Relaxed structures from a DFT study of the aqueous oxidation of the Ge-Ge bond of Ge(GeH3)2(OH)-GeH3 (a cluster model of germanium) by H2O2; 3 further explicit waters, one-step oxidation

They can include metastable forms and fragments. Learned potentials proposed many of the starting structures.

The reactants' complex (4 Ge, 18 H and 6 O atoms, singlet), relaxed in B3LYP-D4 in a continuum of water:
28
pbc="F F F"
O 0.211 -0.017 0.206
Ge -1.268 -1.137 0.087
Ge -3.085 0.369 0.704
Ge -0.872 -2.962 1.663
Ge -1.333 -1.865 -2.247
O 0.883 1.392 -1.997
O 2.302 1.444 -1.733
O 2.354 3.32 0.156
O 2.713 -0.954 -0.359
O 0.324 2.26 1.626
H 1.071 -0.503 0.166
H -4.441 -0.333 0.492
H -2.965 0.784 2.184
H -3.035 1.636 -0.174
H -2.061 -3.944 1.641
H 0.411 -3.727 1.277
H -0.708 -2.41 3.094
H -1.587 -0.664 -3.18
H -2.457 -2.9 -2.456
H 0.014 -2.512 -2.633
H 0.537 0.874 -1.216
H 2.373 2.189 -1.063
H 1.617 3.004 0.743
H 2.07 4.191 -0.163
H 3.388 -0.859 0.329
H 2.745 -0.112 -0.869
H 0.542 2.057 2.548
H 0.259 1.378 1.173

The products' complex (4 Ge, 18 H and 6 O atoms, singlet), relaxed in B3LYP-D4 in a continuum of water:
28
pbc="F F F"
O -1.251 0.613 0.856
Ge -0.809 0.772 -0.913
Ge -2.751 -0.112 -2.112
Ge 0.042 3.026 -1.325
Ge 0.738 -2.064 -1.55
O 0.655 -0.299 -1.113
O -0.944 -1.919 1.808
O 2.399 0.25 0.96
O 1.716 -1.982 2.471
O 0.709 1.959 2.24
H -0.621 1.14 1.411
H -3.754 1.035 -2.332
H -2.303 -0.672 -3.474
H -3.415 -1.227 -1.284
H -0.837 4.055 -0.589
H 1.491 3.126 -0.814
H 0.012 3.321 -2.836
H 1.814 -2.658 -0.631
H 1.14 -2.135 -3.033
H -0.65 -2.679 -1.304
H 2.243 -0.541 1.528
H -1.111 -2.512 1.06
H -1.086 -1.007 1.443
H 0.747 -1.992 2.263
H 1.765 -1.841 3.428
H 1.835 0.079 0.168
H 1.406 1.412 1.788
H 0.82 2.853 1.884
